Relaxed structures from a DFT study of the (321) twin boundary in C11b MoSi2

They can include metastable forms and reference structures, such as a clean host or a free molecule. Learned potentials proposed many of the starting structures, and made any amorphous part.

One form of the boundary (28 Mo and 56 Si atoms), relaxed in r2SCAN:
84
Lattice="4.5174 0 0 -1.156 10.0539 0 0 0 25.1948" pbc="T T T"
Si 2.815 6.216 0.148
Mo 0.554 4.937 0.468
Si 2.799 3.661 0.753
Si 0.572 2.404 1.047
Mo 2.825 1.124 1.346
Si -0.598 9.906 1.63
Si 1.685 8.641 1.925
Mo -0.585 7.376 2.201
Si 1.673 6.085 2.516
Si 3.935 4.81 2.791
Mo 1.68 3.535 3.104
Si 3.949 2.279 3.42
Si 1.688 1.014 3.712
Mo 2.798 9.788 3.996
Si 0.532 8.496 4.264
Si 2.836 7.216 4.581
Mo 0.555 5.975 4.745
Si 2.793 4.725 5.156
Si 0.51 3.564 5.55
Mo 2.801 2.173 5.691
Si 0.59 0.708 6.075
Si 1.679 9.481 6.318
Si 1.651 6.947 6.75
Mo -0.588 8.308 6.677
Mo 0.51 2.421 7.832
Si 2.787 3.805 7.807
Si 2.752 1.268 7.897
Si 0.517 4.874 8.364
Mo 2.823 6.122 8.738
Si 0.518 7.389 8.904
Si 2.773 8.726 9.098
Mo 0.505 9.957 9.541
Si 3.987 1.17 9.895
Si 1.682 2.482 10.114
Mo 3.937 3.719 10.454
Si 1.685 4.998 10.696
Si -0.587 6.256 11.004
Mo 1.667 7.535 11.295
Si -0.593 8.785 11.582
Si 1.645 10.052 11.852
Mo 0.572 1.279 12.179
Si 2.827 2.57 12.477
Si 0.546 3.838 12.746
Mo 2.807 5.117 13.065
Si 0.562 6.392 13.35
Si 2.79 7.65 13.644
Mo 0.536 8.929 13.943
Si 3.959 0.148 14.227
Si 1.677 1.413 14.523
Mo 3.946 2.678 14.798
Si 1.688 3.969 15.113
Si -0.573 5.244 15.388
Mo 1.681 6.519 15.701
Si -0.587 7.775 16.018
Si 1.674 9.039 16.309
Mo 0.563 0.266 16.593
Si 2.83 1.558 16.861
Si 0.525 2.838 17.178
Mo 2.806 4.079 17.343
Si 0.569 5.329 17.753
Si 2.851 6.49 18.148
Mo 0.56 7.881 18.289
Si 2.771 9.346 18.673
Si 1.682 0.573 18.916
Mo 3.95 1.746 19.274
Si 1.711 3.107 19.347
Si 0.574 6.249 20.405
Mo 2.851 7.633 20.429
Si 0.609 8.786 20.495
Si 2.844 5.18 20.961
Mo 0.538 3.932 21.335
Si 2.844 2.665 21.501
Si 0.588 1.327 21.696
Mo 2.857 0.097 22.139
Si -0.626 8.884 22.492
Si 1.68 7.571 22.712
Mo -0.576 6.335 23.051
Si 1.677 5.056 23.293
Si 3.949 3.798 23.602
Mo 1.695 2.519 23.893
Si 3.954 1.269 24.179
Si 1.717 0.002 24.45
Mo 2.79 8.775 24.776
Si 0.535 7.484 25.075

One form of the boundary (56 Mo and 112 Si atoms), relaxed in r2SCAN:
168
Lattice="9.0347 0 0 3.3614 10.0539 0 0 0 25.2054" pbc="T T T"
Si 4.5 8.852 -0.002
Si 6.772 7.575 0.27
Si 11.299 7.582 0.27
Mo 4.517 6.301 0.572
Mo 9.025 6.308 0.6
Si 2.234 5.025 0.912
Si 6.761 5.033 0.934
Si 4.534 3.779 1.221
Si 9.033 3.777 1.18
Mo 2.269 2.506 1.47
Mo 6.784 2.504 1.454
Si 4.519 1.233 1.737
Si 9.058 1.238 1.74
Si 10.215 10.025 1.923
Si 5.629 10.004 2.047
Mo 3.376 8.745 2.277
Mo 7.882 8.742 2.291
Si 5.605 7.419 2.635
Si 10.155 7.483 2.631
Si 3.422 6.187 2.892
Si 7.86 6.224 3.06
Mo 10.115 4.923 3.231
Mo 5.604 4.904 3.261
Si 3.352 3.701 3.66
Si 7.881 3.723 3.659
Si 1.107 2.365 3.83
Si 5.632 2.377 3.833
Mo 3.443 1.025 4.044
Mo 7.944 1.111 3.989
Si 9.18 9.896 4.041
Si 4.46 9.9 4.391
Si 6.64 8.488 4.578
Si 2.15 6.33 4.854
Mo 4.413 7.465 4.932
Mo 9.023 7.574 4.946
Si 11.286 8.86 4.985
Si 6.693 4.738 5.751
Si 2.191 1.944 5.992
Si 6.773 2.029 6.005
Mo 4.491 3.277 6.044
Mo 9.011 3.305 6.041
Si 7.938 9.908 5.987
Si 2.239 4.498 6.427
Si 4.588 5.714 6.65
Si 8.908 5.726 6.618
Mo 6.735 7.195 6.966
Mo 11.266 7.203 7.075
Si 4.435 8.612 7.177
Si 9.058 8.348 7.412
Si 11.248 9.782 7.587
Si 6.586 9.767 7.828
Mo 5.609 0.945 7.969
Mo 1.099 0.971 8.019
Si 3.383 2.242 8.178
Si 7.911 2.244 8.163
Si 5.648 3.501 8.416
Si 10.124 3.495 8.475
Mo 3.376 4.77 8.743
Mo 7.905 4.766 8.806
Si 5.641 6.031 8.983
Si 10.137 6.025 9.036
Si 3.363 7.296 9.346
Si 7.843 7.274 9.343
Mo 5.596 8.544 9.668
Mo 10.122 8.574 9.667
Si 3.329 9.841 9.962
Si 7.873 9.838 9.997
Si 2.223 1.079 10.248
Si 6.758 1.069 10.249
Mo 9.014 2.348 10.55
Mo 4.506 2.351 10.534
Si 2.258 3.631 10.84
Si 6.763 3.625 10.826
Si 4.491 4.884 11.116
Si 8.995 4.889 11.102
Mo 2.233 6.153 11.418
Mo 6.741 6.156 11.425
Si 4.489 7.415 11.727
Si 9.01 7.421 11.729
Si 6.722 8.679 12.008
Si 11.236 8.683 12.016
Mo 4.472 9.964 12.267
Mo 8.993 9.973 12.292
Si 3.387 1.212 12.578
Si 7.896 1.202 12.601
Si 1.098 2.472 12.873
Si 5.624 2.479 12.872
Mo 3.371 3.746 13.202
Mo 7.88 3.753 13.175
Si 5.635 5.021 13.537
Si 10.162 5.029 13.515
Si 3.363 6.277 13.783
Si 7.862 6.275 13.824
Mo 5.612 7.55 14.056
Mo 10.127 7.548 14.073
Si 3.338 8.816 14.343
Si 7.877 8.821 14.34
Si 2.181 0.028 14.526
Si 6.768 0.05 14.65
Mo 4.514 1.312 14.894
Mo 9.02 1.309 14.88
Si 2.241 2.571 15.234
Si 6.791 2.635 15.238
Si 8.974 3.867 15.495
Si 4.536 3.83 15.663
Mo 2.281 5.131 15.833
Mo 6.792 5.15 15.864
Si 4.515 6.331 16.261
Si 9.045 6.353 16.263
Si 6.764 7.677 16.436
Si 11.289 7.689 16.432
Si 3.216 0.158 16.644
Mo 4.452 8.943 16.592
Mo 8.953 9.029 16.646
Si 7.936 0.154 16.994
Si 5.756 1.566 17.181
Mo 3.374 2.479 17.549
Mo 7.983 2.589 17.535
Si 10.246 3.724 17.456
Si 1.11 1.194 17.588
Si 5.703 5.315 18.353
Si 4.458 0.146 18.59
Mo 3.385 6.749 18.644
Mo 7.905 6.777 18.647
Si 5.623 8.025 18.607
Si 10.205 8.11 18.595
Si 10.157 5.556 19.03
Si 3.489 4.328 19.22
Si 7.808 4.34 19.253
Mo 5.661 2.859 19.568
Mo 1.13 2.851 19.678
Si 7.961 1.442 19.78
Si 3.339 1.706 20.014
Si 1.148 0.272 20.19
Si 5.81 0.287 20.431
Mo 6.787 9.109 20.571
Mo 11.297 9.083 20.622
Si 4.485 7.81 20.766
Si 9.013 7.812 20.781
Si 6.748 6.553 21.019
Si 2.272 6.559 21.078
Mo 9.02 5.284 21.346
Mo 4.492 5.288 21.409
Si 2.259 4.029 21.639
Si 6.755 4.022 21.586
Si 4.553 2.78 21.945
Si 9.033 2.758 21.949
Mo 2.275 1.48 22.27
Mo 6.8 1.51 22.271
Si 4.523 0.216 22.6
Si 9.067 0.213 22.565
Si 5.638 8.985 22.852
Si 10.173 8.975 22.85
Mo 7.89 7.703 23.137
Mo 3.382 7.706 23.153
Si 5.633 6.429 23.429
Si 10.138 6.423 23.443
Si 3.401 5.165 23.705
Si 7.905 5.17 23.719
Mo 5.655 3.898 24.027
Mo 10.163 3.901 24.021
Si 3.387 2.633 24.331
Si 7.907 2.639 24.329
Si 1.16 1.371 24.618
Si 5.674 1.374 24.61
Mo 3.403 0.081 24.895
Mo 7.924 0.089 24.87
Si 9.009 8.842 25.181

One form of the boundary (56 Mo and 112 Si atoms), relaxed in r2SCAN:
168
Lattice="9.0347 0 0 -1.156 10.0539 0 0 0 25.1976" pbc="T T T"
Si 0.57 6.392 0.207
Si 5.091 6.4 0.204
Mo 2.812 5.107 0.49
Mo 7.338 5.109 0.482
Si 0.542 3.817 0.815
Si 5.066 3.818 0.794
Si 2.824 2.551 1.072
Si 7.347 2.554 1.113
Mo 0.56 1.271 1.407
Mo 5.088 1.284 1.386
Si 7.331 0.009 1.745
Si 1.65 10.046 1.709
Si -0.589 8.795 1.971
Si 3.949 8.808 2.018
Mo 6.197 7.528 2.245
Mo 1.68 7.527 2.265
Si -0.579 6.259 2.55
Si 3.942 6.257 2.521
Si 1.67 4.98 2.832
Si 6.237 4.993 2.772
Mo 3.936 3.723 3.097
Mo 8.459 3.718 3.121
Si 1.681 2.441 3.422
Si 6.227 2.419 3.532
Si 4.001 1.171 3.691
Si 8.436 1.194 3.859
Mo 0.5 9.937 4.017
Mo 5.018 9.93 4.072
Si 2.769 8.736 4.431
Si 7.298 8.738 4.451
Si 0.496 7.398 4.617
Si 5.068 7.397 4.606
Mo 2.825 6.114 4.801
Mo 7.341 6.116 4.804
Si 5.222 4.763 4.956
Si 0.489 4.887 5.216
Si 2.771 3.678 5.513
Si 2.761 1.19 5.692
Mo 0.602 2.455 5.73
Si 7.348 3.683 5.698
Mo 4.99 2.44 5.761
Si 6.129 9.804 6.519
Si 3.966 5.633 6.785
Si 1.573 7.001 6.786
Si 6.236 7.096 6.809
Mo -0.6 8.338 6.855
Mo 3.914 8.283 6.85
Si 1.669 9.504 7.283
Si 0.456 0.702 7.451
Si 5.185 0.684 7.479
Mo 7.305 2.149 7.772
Mo 2.805 2.185 7.877
Si 0.5 3.573 7.979
Si 5.055 3.471 8.094
Si 7.325 4.721 8.358
Si 2.696 4.67 8.559
Mo 0.547 5.992 8.816
Mo 5.066 5.998 8.797
Si 2.791 7.264 9.017
Si 7.357 7.261 8.979
Si 5.083 8.543 9.245
Si 0.51 8.521 9.298
Mo 2.804 9.795 9.548
Mo 7.337 9.791 9.617
Si 1.677 1.012 9.833
Si 6.233 1.009 9.806
Si 8.449 2.275 10.087
Si 3.937 2.26 10.163
Mo 6.189 3.547 10.431
Mo 1.66 3.537 10.472
Si 3.937 4.819 10.793
Si 8.437 4.813 10.757
Si 1.655 6.099 11.057
Si 6.201 6.094 11.083
Mo 3.938 7.382 11.341
Mo -0.587 7.372 11.36
Si 1.68 8.653 11.648
Si 6.203 8.657 11.647
Si -0.606 9.919 11.908
Si 3.918 9.912 11.929
Mo 2.822 1.124 12.217
Mo 7.327 1.137 12.218
Si 0.555 2.394 12.517
Si 5.084 2.402 12.516
Si 2.788 3.654 12.803
Si 7.308 3.662 12.806
Mo 0.541 4.945 13.081
Mo 5.067 4.947 13.089
Si 2.813 6.236 13.393
Si 7.337 6.237 13.413
Si 0.531 7.5 13.712
Si 5.054 7.502 13.671
Mo 2.791 8.77 13.985
Mo 7.318 8.783 14.006
Si 6.229 0.008 14.308
Si 0.548 10.045 14.344
Si 3.93 1.246 14.617
Si 8.467 1.259 14.57
Mo 1.682 2.526 14.844
Mo 6.199 2.527 14.864
Si 3.936 3.796 15.12
Si 8.458 3.795 15.148
Si 1.642 5.061 15.37
Si 6.209 5.074 15.431
Mo -0.58 6.336 15.72
Mo 3.943 6.331 15.695
Si 6.198 7.613 16.021
Si 1.652 7.635 16.131
Si 3.878 8.883 16.29
Si -0.557 8.86 16.458
Mo 7.379 0.117 16.616
Mo 2.861 0.124 16.671
Si 5.11 1.317 17.03
Si 0.581 1.316 17.05
Si 2.811 2.657 17.205
Si 7.383 2.656 17.216
Mo 0.537 3.938 17.403
Mo 5.054 3.94 17.4
Si 2.657 5.291 17.555
Si 7.39 5.167 17.815
Si 5.108 6.376 18.112
Si 0.53 6.371 18.297
Mo 7.277 7.599 18.329
Si 5.118 8.864 18.291
Mo 2.889 7.614 18.36
Si 1.75 0.25 19.118
Mo 3.965 1.771 19.449
Si 1.643 2.958 19.408
Si 6.306 3.053 19.385
Si 3.913 4.421 19.384
Mo 8.479 1.716 19.454
Si 6.209 0.55 19.882
Si 7.423 9.352 20.049
Si 2.693 9.37 20.078
Mo 0.574 7.905 20.37
Mo 5.074 7.869 20.476
Si 7.379 6.481 20.578
Si 2.824 6.583 20.693
Si 0.554 5.333 20.957
Si 5.182 5.384 21.158
Mo 2.813 4.056 21.396
Mo 7.331 4.062 21.415
Si 0.522 2.793 21.578
Si 5.088 2.789 21.615
Si 2.796 1.511 21.844
Si 7.368 1.533 21.897
Mo 5.075 0.259 22.146
Mo 0.542 0.263 22.216
Si 1.646 9.045 22.405
Si 6.202 9.041 22.432
Si -0.57 7.779 22.686
Si 3.941 7.794 22.762
Mo 1.689 6.507 23.03
Mo 6.219 6.517 23.071
Si -0.558 5.24 23.356
Si 3.941 5.235 23.391
Si 1.677 3.96 23.682
Si 6.223 3.955 23.656
Mo 3.941 2.672 23.94
Mo 8.466 2.682 23.959
Si 1.675 1.397 24.245
Si 6.199 1.401 24.247
Si 3.961 0.142 24.528
Si 8.485 0.135 24.507
Mo 0.551 8.917 24.816
Mo 5.057 8.93 24.816
Si 2.794 7.652 25.114
Si 7.324 7.66 25.116

One form of the boundary (26 Mo and 52 Si atoms), relaxed in r2SCAN:
78
Lattice="4.5174 0 0 -1.156 10.0539 0 0 0 23.4246" pbc="T T T"
Mo 0.582 4.601 0.313
Si 2.821 3.324 0.671
Si 0.567 2.052 0.986
Mo 2.819 0.788 1.204
Si -0.591 9.556 1.496
Si 1.702 8.294 1.713
Mo -0.558 7.007 2.028
Si 1.683 5.738 2.352
Si 3.96 4.472 2.677
Mo 1.689 3.201 2.994
Si 3.942 1.922 3.348
Si 1.715 0.672 3.6
Mo 2.819 9.439 3.821
Si 0.562 8.171 4.064
Si 2.837 6.89 4.306
Mo 0.554 5.645 4.666
Si 2.832 4.31 5.066
Si 0.549 3.112 5.472
Mo 2.787 1.784 5.657
Si 0.537 0.618 6.009
Si 1.658 9.31 6.143
Mo -0.562 8.022 6.345
Si 1.795 6.704 6.525
Si -0.556 5.467 7.088
Mo 1.705 4.383 7.326
Si 3.856 1.725 8.105
Mo 1.662 0.169 8.382
Si 0.526 7.579 8.359
Si 2.77 9.091 8.367
Si 1.646 2.605 9.027
Mo 3.913 4.065 9.34
Si 1.66 5.383 9.66
Si -0.674 6.565 10.114
Mo 1.666 7.913 10.372
Si -0.598 9.199 10.596
Si 2.816 0.41 10.808
Mo 0.577 1.64 11.145
Si 2.824 2.907 11.331
Si 0.528 4.161 11.673
Mo 2.78 5.453 12.025
Si 0.54 6.73 12.383
Si 2.795 8.002 12.699
Mo 0.542 9.266 12.917
Si 3.952 0.498 13.208
Si 1.659 1.76 13.426
Mo 3.919 3.047 13.74
Si 1.678 4.315 14.064
Si -0.599 5.582 14.39
Mo 1.672 6.853 14.707
Si -0.58 8.132 15.061
Si 1.647 9.382 15.313
Mo 0.542 0.615 15.533
Si 2.8 1.882 15.776
Si 0.525 3.164 16.018
Mo 2.808 4.409 16.379
Si 0.53 5.744 16.778
Si 2.812 6.942 17.184
Mo 0.575 8.27 17.37
Si 2.824 9.436 17.721
Si 1.703 0.744 17.856
Mo 3.924 2.032 18.058
Si 1.566 3.35 18.237
Si 3.917 4.587 18.8
Mo 1.656 5.671 19.038
Si -0.495 8.329 19.817
Si 0.592 0.963 20.08
Si 2.835 2.475 20.071
Mo 1.7 9.885 20.095
Si 1.716 7.449 20.74
Mo -0.552 5.989 21.053
Si 1.701 4.671 21.372
Si 4.036 3.489 21.827
Mo 1.695 2.141 22.084
Si 3.959 0.855 22.308
Si 0.546 9.643 22.521
Mo 2.784 8.414 22.858
Si 0.538 7.147 23.043
Si 2.833 5.893 23.386

One form of the boundary (28 Mo and 56 Si atoms), relaxed in r2SCAN:
84
Lattice="4.5174 0 0 -1.156 10.0539 0 0 0 25.2703" pbc="T T T"
Mo -0.026 6.207 0.216
Si 2.238 4.939 0.548
Si 0 3.684 0.818
Mo 2.263 2.388 1.113
Si -0.006 1.123 1.36
Si 1.098 9.889 1.654
Mo 3.342 8.626 1.966
Si 1.095 7.317 2.3
Si 3.368 6.071 2.676
Mo 1.139 4.802 2.828
Si 3.39 3.598 3.275
Si 1.116 2.321 3.45
Mo 3.376 1.002 3.658
Si -0.127 9.755 3.874
Si 2.206 8.504 4.35
Mo -0.055 7.311 4.619
Si 1.427 5.493 5.258
Si 2.275 0.592 5.677
Si 0.005 2.191 5.678
Mo 2.276 3.228 5.693
Si 3.654 5.35 6.068
Mo 2.263 7.4 6.695
Si -0.006 8.554 6.95
Si 2.356 9.761 7.506
Mo 1.16 1.02 7.686
Si 3.39 2.313 7.898
Si 1.064 3.72 7.991
Mo 3.328 4.87 8.456
Si 1.086 6.16 8.614
Si 3.369 7.38 9.01
Mo 1.101 8.696 9.356
Si -1.135 9.953 9.724
Si 2.264 1.186 9.953
Mo 0.003 2.448 10.213
Si 2.247 3.736 10.474
Si -0.022 4.989 10.752
Mo 2.239 6.263 11.078
Si -0.012 7.515 11.4
Si 2.22 8.779 11.691
Mo 1.139 0.026 11.988
Si 3.408 1.329 12.268
Si 1.122 2.594 12.551
Mo 3.387 3.847 12.851
Si 1.123 5.114 13.184
Si 3.362 6.37 13.453
Mo 1.099 7.666 13.749
Si 3.367 8.931 13.995
Si 2.263 0.165 14.289
Mo 0.019 1.428 14.601
Si 2.266 2.737 14.935
Si -0.007 3.983 15.312
Mo 2.222 5.252 15.464
Si -0.029 6.456 15.91
Si 2.245 7.733 16.085
Mo -0.014 9.052 16.293
Si 3.489 0.299 16.509
Si 1.156 1.55 16.985
Mo 3.416 2.743 17.254
Si 1.934 4.561 17.893
Mo 1.085 6.826 18.328
Si 3.356 7.863 18.313
Si 1.086 9.462 18.312
Si -0.292 4.704 18.703
Mo 1.099 2.654 19.33
Si 3.367 1.5 19.585
Si 1.006 0.293 20.141
Mo 2.201 9.034 20.321
Si -0.029 7.741 20.533
Si 2.297 6.333 20.626
Mo 0.034 5.184 21.091
Si 2.276 3.894 21.249
Si -0.008 2.674 21.645
Mo 2.26 1.358 21.991
Si 4.497 0.101 22.359
Si 1.097 8.868 22.588
Mo 3.358 7.606 22.848
Si 1.115 6.318 23.109
Si 3.383 5.065 23.388
Mo 1.123 3.791 23.713
Si 3.373 2.539 24.035
Si 1.141 1.275 24.326
Mo 2.223 10.028 24.623
Si -0.047 8.725 24.903
Si 2.24 7.459 25.187

The cleaved cell (28 Mo and 56 Si atoms), relaxed in r2SCAN:
84
Lattice="4.5174 0 0 -1.156 10.0539 0 0 0 38.1948" pbc="T T F"
Si 2.761 1.257 6.857
Mo 0.49 2.353 7.166
Si 2.803 3.668 7.414
Si 0.512 4.836 7.697
Mo 2.799 6.13 8.054
Si 0.569 7.399 8.266
Si 2.758 8.662 8.561
Mo 0.543 9.961 8.824
Si 3.963 1.163 9.056
Si 1.67 2.451 9.411
Mo 3.932 3.732 9.749
Si 1.686 5.004 10.009
Si -0.6 6.259 10.297
Mo 1.668 7.532 10.612
Si -0.579 8.81 10.889
Si 2.804 0.017 11.136
Mo 0.559 1.286 11.456
Si 2.819 2.567 11.772
Si 0.545 3.835 12.066
Mo 2.807 5.117 12.36
Si 0.557 6.39 12.669
Si 2.792 7.655 12.954
Mo 0.536 8.934 13.236
Si 3.956 0.151 13.529
Si 1.67 1.411 13.815
Mo 3.941 2.678 14.091
Si 1.686 3.969 14.42
Si -0.577 5.245 14.694
Mo 1.68 6.518 14.999
Si -0.586 7.776 15.324
Si 1.671 9.041 15.613
Mo 0.561 0.27 15.889
Si 2.827 1.558 16.162
Si 0.524 2.836 16.48
Mo 2.804 4.078 16.643
Si 0.569 5.329 17.059
Si 2.85 6.49 17.452
Mo 0.563 7.882 17.59
Si 2.776 9.34 17.975
Si 1.684 0.567 18.217
Mo 3.952 1.742 18.574
Si 1.713 3.104 18.649
Si 0.577 6.244 19.705
Mo 2.855 7.627 19.736
Si 0.616 8.774 19.799
Si 2.85 5.177 20.269
Mo 0.545 3.928 20.64
Si 2.851 2.659 20.802
Si 0.594 1.322 20.994
Mo 2.862 0.088 21.445
Si -0.622 8.874 21.796
Si 1.684 7.56 22.017
Mo -0.573 6.328 22.365
Si 1.683 5.049 22.603
Si 3.958 3.793 22.905
Mo 1.702 2.513 23.196
Si 3.962 1.259 23.473
Si 0.567 10.045 23.746
Mo 2.797 8.76 24.09
Si 0.539 7.47 24.385
Si 2.822 6.208 24.659
Mo 0.563 4.934 24.981
Si 2.812 3.657 25.245
Si 0.577 2.394 25.527
Mo 2.829 1.118 25.829
Si -0.589 9.894 26.115
Si 1.684 8.628 26.426
Mo -0.577 7.348 26.737
Si 1.672 6.075 27.06
Si 3.96 4.815 27.311
Mo 1.692 3.533 27.588
Si 3.941 2.261 27.895
Si 1.709 1.006 28.18
Mo 2.799 9.789 28.445
Si 0.537 8.51 28.782
Si 2.829 7.22 29.138
Mo 0.565 5.965 29.372
Si 2.779 4.664 29.636
Si 0.592 3.4 29.931
Mo 2.823 2.131 30.138
Si 0.537 0.841 30.497
Si 1.671 9.725 30.778
Mo -0.641 8.409 31.024
Si 1.63 7.318 31.338
